Relaxed surfaces of HfV2O7 (C2)

Miller indices refer to the conventional cell with roughly a = 7.3 Å, b = 8.6 Å, c = 5.0 Å, beta = 102.0°. A slab's termination, or an adsorbate's site, needn't be the most stable one. Unless it was free, the lattice is the bulk crystal's, which may come from another functional.

A (11-1) slab (3 Hf, 21 O and 6 V atoms), relaxed in r2SCAN with the first 10 atoms held:
30
Lattice="5.5413 0 0 -1.399 6.7082 0 0 0 25.8429" pbc="T T F"
O -0.407 4.884 11.474
O 2.802 3.355 11.629
Hf 3.348 1.354 11.657
O 2.64 6.118 11.86
V 3.543 4.744 12.245
O 4.909 1.908 12.905
O 1.993 1.135 13.203
O 3.684 4.626 13.924
V 0.691 1.907 13.954
O 1.12 3.489 14.369
O 3.768 0.124 7.291
O 3.233 3.208 7.402
O 0.128 2.061 7.643
V 4.153 1.765 7.999
Hf 2.823 5.045 7.994
O -1.063 5.543 8.852
O 1.552 4.879 9.445
O 4.071 1.65 9.731
V 0.147 5.666 10.061
O 1.778 0.54 10.448
O 0.22 0.957 15.356
O 3.24 2.083 15.555
Hf 2.596 4.138 15.814
O 2.168 6.106 16.147
V 4.242 0.959 16.257
O 4.232 4.267 16.939
O 1.377 3.487 17.228
O 4.676 1.583 17.796
V -0.218 3.336 17.917
O -0.233 3.827 19.409

A (021) slab (4 Hf, 28 O and 8 V atoms), relaxed in r2SCAN with the first 18 atoms held:
40
Lattice="6.8525 0 0 -2.7272 6.8556 0 0 0 28.034" pbc="T T F"
O -0.015 3.227 11.725
Hf 4.768 3.141 11.82
O 2.723 3.031 12.148
V -1.001 6.499 12.25
O -2.023 5.154 12.285
V 1.193 2.762 12.811
O 0.459 6.135 13.019
O 1.006 1.022 13.102
O 4.991 2.526 13.789
O 1.049 3.643 14.245
O 2.979 5.662 14.869
Hf 0.909 5.576 14.965
O -1.136 5.466 15.292
O 3.699 0.734 15.43
V 4.72 2.079 15.394
V 4.187 5.197 15.956
O -0.672 1.714 16.163
O 4 3.458 16.247
O 3.382 4.573 7.523
O 3.581 0.683 8.242
O -0.276 0.735 8.477
Hf 1.692 1.02 8.887
V 2.992 4.239 9.026
O 1.811 2.897 9.075
V 5.019 0.477 9.231
O 2.244 5.704 9.78
O 4.402 3.883 9.888
O 1.917 0.183 10.587
O 4.889 1.384 10.625
O 1.125 5.021 16.826
O 4.032 6.092 17.34
Hf -0.274 1.208 18.145
O -0.127 3.141 18.498
V 1.04 4.419 18.492
O 1.613 0.919 18.768
O 4.76 0.988 18.83
O 2.461 3.842 18.904
V 3.164 0.579 19.559
O 0.534 5.666 19.637
O 3.103 1.108 21.037
